Relaxed point defects in V5B6 (I41/amd)

Each is one defect in a periodic cell, named by the atoms that it adds and removes. Nearby atoms may have rearranged, and its site needn't be the most stable one. Unless it was free, the lattice is the bulk crystal's, which may come from another functional.

Cu in place of one V atom (B108CuV89), relaxed in r2SCAN:
198
Lattice="8.9836 0 0 0 8.9836 0 -13.4754 -13.4754 21.1472" pbc="T T T"
V 0.001 0.001 -0.001
V 2.996 0.001 0.001
V 5.989 0.001 0.001
V 0.001 2.994 0
V 2.995 2.995 0
V 5.991 2.995 0
V 0.001 5.991 0
V 2.995 5.99 0
V 5.991 5.99 0
B 1.499 1.497 0.864
B 4.493 1.497 0.864
B 7.487 1.497 0.864
B 1.498 4.492 0.863
B 4.493 4.492 0.864
B 7.488 4.492 0.863
B 1.499 7.487 0.864
B 4.493 7.487 0.864
B 7.487 7.487 0.864
B 1.499 0.001 1.799
B 4.493 0.001 1.799
B 7.487 0.001 1.799
B 1.498 2.995 1.799
B 4.493 2.995 1.799
B 7.487 2.995 1.799
B 1.498 5.99 1.799
B 4.493 5.99 1.8
B 7.487 5.99 1.799
V 0.001 -1.496 2.464
V 2.995 -1.497 2.464
V 5.991 -1.497 2.464
V 0.001 1.498 2.464
V 2.995 1.498 2.464
V 5.991 1.498 2.464
V 0.001 4.492 2.464
V 2.996 4.492 2.463
V 5.99 4.492 2.464
V -1.496 0.001 4.108
V 1.499 0.001 4.108
V 4.493 0.001 4.109
V -1.496 2.995 4.109
V 1.499 2.995 4.109
V 4.493 2.995 4.109
V -1.496 5.99 4.109
V 1.499 5.99 4.109
V 4.493 5.99 4.109
B -2.993 -1.496 4.782
B 0.001 -1.496 4.781
B 2.996 -1.496 4.782
B -2.993 1.498 4.782
B 0.001 1.498 4.781
B 2.996 1.498 4.782
B -2.993 4.493 4.781
B 0.001 4.493 4.782
B 2.995 4.493 4.781
B -2.993 -2.994 5.793
B 0.001 -2.994 5.793
B 2.996 -2.994 5.793
B -2.994 0.001 5.793
B 0.001 0.001 5.793
B 2.997 0.001 5.793
B -2.993 2.995 5.793
B 0.001 2.995 5.793
B 2.996 2.995 5.793
V -1.496 -1.496 6.466
V 1.499 -1.496 6.466
V 4.493 -1.497 6.467
V -1.496 1.498 6.466
V 1.499 1.498 6.466
V 4.493 1.499 6.467
V -1.496 4.493 6.467
V 1.499 4.493 6.467
V 4.493 4.493 6.467
V -2.993 -2.993 8.11
V 0.002 -2.994 8.111
V 2.997 -2.993 8.11
V -2.994 0.001 8.111
V 0.002 0.001 8.109
V 2.997 0.001 8.111
V -2.993 2.995 8.11
V 0.002 2.996 8.111
V 2.997 2.995 8.11
B -4.49 -4.491 8.776
B -1.497 -4.491 8.778
B 1.5 -4.491 8.778
B -4.49 -1.497 8.776
B -1.496 -1.496 8.776
B 1.499 -1.496 8.776
B -4.49 1.499 8.776
B -1.496 1.498 8.776
B 1.499 1.498 8.776
B -4.49 -5.988 9.711
B -1.496 -5.988 9.712
B 1.499 -5.988 9.712
B -4.49 -2.993 9.711
B -1.496 -2.993 9.712
B 1.499 -2.993 9.712
B -4.49 0.001 9.711
B -1.498 0.001 9.71
B 1.501 0.001 9.71
V -5.984 -4.491 10.573
V -2.997 -4.491 10.573
V 0.001 -4.491 10.575
V -5.989 -1.496 10.578
V -2.991 -1.496 10.578
V 0.002 -1.494 10.57
V -5.989 1.498 10.578
V -2.991 1.498 10.578
V 0.002 1.496 10.57
B -4.49 -5.987 11.439
B -1.496 -5.993 11.441
B 1.499 -5.993 11.441
B -4.49 -2.995 11.439
B -1.496 -2.989 11.441
B 1.499 -2.989 11.441
B -4.49 0.001 11.439
B -1.492 0.001 11.44
B 1.494 0.001 11.44
B -5.987 -5.989 12.374
B -2.993 -5.989 12.374
B 0.002 -5.987 12.377
B -5.987 -2.993 12.374
B -2.993 -2.993 12.374
B 0.002 -2.994 12.377
B -5.988 0.001 12.376
B -2.993 0.001 12.376
B 0.001 0.001 12.359
V -7.472 -7.474 13.028
V -4.49 -7.483 13.033
V -1.508 -7.474 13.028
V -7.482 -4.491 13.032
V -4.49 -4.491 13.041
V -1.499 -4.491 13.032
V -7.473 -1.508 13.028
V -4.49 -1.499 13.033
V -1.508 -1.507 13.028
Cu -8.982 -8.983 14.683
V -6.001 -8.983 14.681
V -2.981 -8.983 14.681
V -8.982 -5.973 14.673
V -5.986 -5.985 14.687
V -2.996 -5.985 14.688
V -8.982 -3.01 14.673
V -5.986 -2.998 14.688
V -2.996 -2.998 14.688
B -7.477 -7.476 15.362
B -4.491 -7.487 15.355
B -1.505 -7.476 15.362
B -7.484 -4.491 15.356
B -4.491 -4.491 15.363
B -1.497 -4.491 15.356
B -7.477 -1.507 15.362
B -4.491 -1.496 15.355
B -1.504 -1.507 15.361
B -8.982 -7.485 16.372
B -5.986 -7.483 16.362
B -2.996 -7.483 16.362
B -8.982 -4.491 16.362
B -5.987 -4.491 16.367
B -2.994 -4.491 16.367
B -8.982 -1.497 16.372
B -5.986 -1.5 16.362
B -2.996 -1.5 16.362
V -10.482 -8.983 17.034
V -7.483 -8.983 17.035
V -4.491 -8.983 17.031
V -10.472 -5.991 17.036
V -7.493 -5.991 17.036
V -4.491 -5.985 17.043
V -10.473 -2.992 17.036
V -7.492 -2.992 17.036
V -4.491 -2.998 17.043
V -8.983 -10.484 18.692
V -5.992 -10.48 18.682
V -2.989 -10.48 18.682
V -8.983 -7.482 18.692
V -5.992 -7.486 18.682
V -2.989 -7.486 18.682
V -8.983 -4.491 18.686
V -5.985 -4.491 18.687
V -2.997 -4.491 18.687
B -10.48 -11.976 19.348
B -7.485 -11.976 19.348
B -10.479 -8.983 19.347
B -7.486 -8.983 19.347
B -4.491 -8.983 19.346
B -10.48 -5.99 19.348
B -7.485 -5.99 19.349
B -4.491 -11.974 19.35
B -4.491 -5.992 19.35
B -11.977 -11.976 20.283
B -8.983 -11.978 20.285
B -5.989 -11.976 20.283
B -11.978 -8.983 20.284
B -8.983 -8.983 20.285
B -5.987 -8.983 20.285
B -11.977 -5.99 20.283
B -8.983 -5.989 20.285
B -5.989 -5.99 20.283

Cu in place of one B atom (B107CuV90), relaxed in r2SCAN:
198
Lattice="8.9836 0 0 0 8.9836 0 -13.4754 -13.4754 21.1472" pbc="T T T"
V 0.001 0.001 0.004
V 2.995 0.001 0.004
V 5.99 0.001 0.004
V 0.001 2.994 0.005
V 2.995 2.995 0.004
V 5.99 2.995 0.004
V 0.001 5.99 0.005
V 2.995 5.99 0.004
V 5.99 5.99 0.004
B 1.498 1.498 0.867
B 4.493 1.497 0.866
B 7.487 1.498 0.867
B 1.498 4.492 0.866
B 4.493 4.492 0.867
B 7.488 4.492 0.866
B 1.498 7.487 0.867
B 4.493 7.487 0.866
B 7.487 7.487 0.867
B 1.498 0.001 1.8
B 4.493 0.001 1.801
B 7.487 0.001 1.801
B 1.498 2.995 1.799
B 4.493 2.995 1.8
B 7.487 2.995 1.799
B 1.498 5.99 1.799
B 4.493 5.99 1.8
B 7.487 5.99 1.799
V 0.001 -1.497 2.463
V 2.995 -1.496 2.462
V 5.99 -1.496 2.462
V 0.001 1.498 2.463
V 2.995 1.498 2.462
V 5.99 1.498 2.462
V 0.001 4.492 2.463
V 2.996 4.492 2.462
V 5.99 4.492 2.462
V -1.496 0.001 4.105
V 1.498 0.001 4.105
V 4.493 0.001 4.104
V -1.496 2.995 4.104
V 1.498 2.995 4.104
V 4.493 2.996 4.104
V -1.496 5.989 4.104
V 1.498 5.989 4.104
V 4.493 5.989 4.104
B -2.993 -1.497 4.775
B 0.001 -1.496 4.777
B 2.996 -1.497 4.775
B -2.993 1.498 4.775
B 0.001 1.497 4.777
B 2.996 1.498 4.775
B -2.993 4.492 4.775
B 0.001 4.492 4.777
B 2.995 4.492 4.775
B -2.994 -2.994 5.785
B 0.001 -2.994 5.786
B 2.996 -2.994 5.785
B -2.994 0.001 5.785
B 0.001 0.001 5.788
B 2.996 0.001 5.785
B -2.994 2.995 5.785
B 0.001 2.996 5.786
B 2.996 2.995 5.785
V -1.497 -1.497 6.457
V 1.499 -1.497 6.457
V 4.493 -1.497 6.457
V -1.497 1.499 6.457
V 1.499 1.499 6.457
V 4.493 1.498 6.457
V -1.497 4.492 6.457
V 1.499 4.492 6.457
V 4.493 4.493 6.456
V -2.994 -2.998 8.099
V 0.002 -2.998 8.098
V 2.997 -2.998 8.099
V -2.999 0.001 8.092
V 0.001 0.001 8.103
V 3.002 0.001 8.092
V -2.994 2.999 8.099
V 0.002 3 8.098
V 2.997 2.999 8.099
B -4.49 -4.491 8.763
B -1.497 -4.491 8.766
B 1.5 -4.491 8.766
B -4.49 -1.498 8.764
B -1.5 -1.499 8.761
B 1.503 -1.499 8.761
B -4.49 1.5 8.764
B -1.5 1.5 8.761
B 1.503 1.5 8.761
B -4.49 -5.984 9.697
B -1.499 -5.987 9.701
B 1.503 -5.987 9.701
B -4.49 -2.998 9.697
B -1.499 -2.995 9.701
B 1.503 -2.995 9.701
B -4.49 0.001 9.701
B -1.507 0.001 9.693
B 1.511 0.001 9.693
V 0.001 -1.536 10.509
V 0.002 1.538 10.509
V -5.983 -4.491 10.561
V -2.997 -4.491 10.561
V 0.002 -4.491 10.576
V -5.974 -1.502 10.56
V -3.006 -1.503 10.56
V -5.974 1.504 10.56
V -3.006 1.504 10.56
B -4.49 -5.98 11.427
B -1.497 -5.99 11.433
B 1.5 -5.99 11.432
B -4.49 -3.002 11.427
B -1.497 -2.992 11.432
B 1.5 -2.991 11.432
B -4.49 0.001 11.433
B -1.608 0 11.39
B 1.611 0.001 11.391
B -5.976 -5.969 12.36
B -3.004 -5.97 12.36
B 0.002 -6.018 12.373
B -5.976 -3.012 12.36
B -3.004 -3.012 12.36
B 0.002 -2.964 12.373
B -5.965 0.001 12.38
B -3.015 0.001 12.38
Cu 0.001 0.001 12.418
V -4.49 -7.477 13.032
V -7.487 -4.491 13.031
V -4.49 -4.491 13.038
V -1.493 -4.491 13.031
V -4.49 -1.505 13.032
V -7.392 -7.429 13.079
V -1.589 -7.429 13.079
V -7.393 -1.553 13.079
V -1.588 -1.553 13.079
V -5.984 -8.983 14.694
V -2.997 -8.983 14.694
V -8.982 -5.992 14.689
V -5.985 -5.985 14.687
V -2.995 -5.984 14.687
V -8.982 -2.99 14.689
V -5.985 -2.997 14.687
V -2.995 -2.998 14.687
V -8.982 -8.983 14.789
B -7.482 -7.481 15.376
B -4.49 -7.482 15.366
B -1.499 -7.481 15.377
B -7.485 -4.491 15.361
B -4.49 -4.491 15.363
B -1.496 -4.491 15.361
B -7.482 -1.501 15.376
B -4.49 -1.5 15.366
B -1.499 -1.501 15.377
B -8.982 -7.474 16.392
B -5.986 -7.482 16.379
B -2.995 -7.482 16.379
B -8.982 -4.491 16.373
B -5.988 -4.491 16.374
B -2.992 -4.491 16.374
B -8.982 -1.508 16.392
B -5.986 -1.501 16.379
B -2.995 -1.5 16.379
V -4.49 -8.983 17.05
V -4.49 -5.985 17.049
V -4.49 -2.997 17.049
V -10.484 -8.983 17.056
V -7.48 -8.983 17.056
V -10.483 -5.984 17.051
V -7.481 -5.984 17.051
V -10.484 -2.998 17.051
V -7.481 -2.998 17.051
V -8.983 -10.482 18.696
V -5.987 -10.482 18.694
V -2.994 -10.482 18.694
V -8.983 -7.484 18.696
V -5.987 -7.484 18.694
V -2.994 -7.484 18.694
V -8.983 -4.491 18.695
V -5.988 -4.491 18.692
V -2.994 -4.491 18.692
B -10.48 -11.978 19.356
B -7.485 -11.978 19.356
B -4.491 -11.979 19.356
B -10.479 -8.983 19.357
B -7.486 -8.983 19.357
B -4.491 -8.983 19.357
B -10.48 -5.988 19.356
B -7.485 -5.988 19.356
B -4.491 -5.988 19.356
B -11.977 -11.978 20.29
B -8.983 -11.978 20.29
B -5.988 -11.978 20.29
B -11.977 -8.983 20.289
B -8.983 -8.983 20.29
B -5.989 -8.983 20.289
B -11.977 -5.988 20.29
B -8.983 -5.988 20.29
B -5.988 -5.988 20.29
